Relaxed surfaces of BaCaCoN2 (P4/nmm)

Miller indices refer to the conventional cell with roughly a = 3.8 Å, c = 12.8 Å. A slab's termination, or an adsorbate's site, needn't be the most stable one. Unless it was free, the lattice is the bulk crystal's, which may come from another functional.

A (001) slab (4 Ba, 4 Ca, 4 Co and 8 N atoms), relaxed in r2SCAN:
20
Lattice="3.8193 0 0 0 7.656 0 0 0 26.019" pbc="T T F"
Ba 0.955 0.942 7.855
Ba 0.955 4.77 7.855
N 2.864 2.856 8.256
N 2.864 6.684 8.256
Co 2.864 2.856 10.022
Co 2.864 6.684 10.022
N 2.864 2.842 11.786
N 2.864 6.67 11.786
Ca 0.955 0.937 11.879
Ca 0.955 4.765 11.879
Ca 2.864 2.837 14.14
Ca 2.864 6.665 14.14
N 0.955 0.932 14.233
N 0.955 4.76 14.233
Co 0.955 0.918 15.997
Co 0.955 4.746 15.997
N 0.955 0.917 17.763
N 0.955 4.745 17.763
Ba 2.864 2.831 18.164
Ba 2.864 6.659 18.164

A (110) slab (16 Ba, 16 Ca, 16 Co and 32 N atoms), relaxed in r2SCAN:
80
Lattice="10.8149 0 0 -0.0193 12.9747 0 0 0 23.9185" pbc="T T F"
Ba 0.003 5.13 7.632
Ba 5.411 5.13 7.632
Ba 2.705 7.821 7.638
Ba 8.113 7.821 7.638
N 2.706 4.783 7.838
N 8.113 4.783 7.838
N -0.001 8.168 7.843
N 5.406 8.168 7.843
Co 2.703 3.004 7.93
Co 8.11 3.004 7.93
Co -0.007 9.947 7.933
Co 5.4 9.947 7.933
Ca 0.006 1.053 8.289
Ca 5.413 1.053 8.289
N 2.719 1.265 8.274
N 8.127 1.265 8.274
N 5.387 11.687 8.275
N 10.794 11.687 8.275
Ca 2.704 11.899 8.29
Ca 8.112 11.899 8.29
N 0 4.829 10.397
N 5.408 4.829 10.397
N 2.701 8.125 10.402
N 8.108 8.125 10.402
Ba 2.707 5.126 10.535
Ba 8.114 5.126 10.535
Ba 0.001 7.827 10.54
Ba 5.408 7.827 10.54
Co 0.009 3.068 10.578
Co 5.417 3.068 10.578
Co 2.707 9.885 10.584
Co 8.114 9.885 10.584
Ca 2.715 1.172 10.728
Ca 8.122 1.172 10.728
N 0.015 1.286 10.692
N 5.423 1.286 10.692
N 2.694 11.667 10.692
N 8.101 11.667 10.692
Ca 0.001 11.78 10.729
Ca 5.408 11.78 10.729
Ca 0.017 1.17 13.189
Ca 5.424 1.17 13.189
N 2.731 1.284 13.227
N 8.139 1.284 13.227
N 0.002 11.664 13.226
N 5.41 11.664 13.226
Ca 2.71 11.779 13.191
Ca 8.118 11.779 13.191
Co 2.719 3.065 13.335
Co 8.126 3.065 13.335
Co 0.008 9.883 13.34
Co 5.416 9.883 13.34
Ba 0.017 5.124 13.379
Ba 5.424 5.124 13.379
Ba 2.718 7.825 13.384
Ba 8.126 7.825 13.384
N 2.724 4.826 13.517
N 8.132 4.826 13.516
N 0.017 8.122 13.521
N 5.425 8.122 13.521
Ca 2.721 1.052 15.629
Ca 8.128 1.052 15.629
N 0.038 1.263 15.644
N 5.446 1.263 15.644
N 2.706 11.686 15.644
N 8.113 11.686 15.644
Ca 0.012 11.898 15.63
Ca 5.419 11.898 15.63
Co 0.025 3.003 15.985
Co 5.432 3.003 15.985
Co 2.723 9.947 15.989
Co 8.13 9.947 15.989
N 0.019 4.782 16.076
N 5.426 4.782 16.076
N 2.719 8.168 16.08
N 8.127 8.168 16.08
Ba 2.72 5.13 16.281
Ba 8.127 5.13 16.281
Ba 0.014 7.82 16.286
Ba 5.422 7.82 16.286
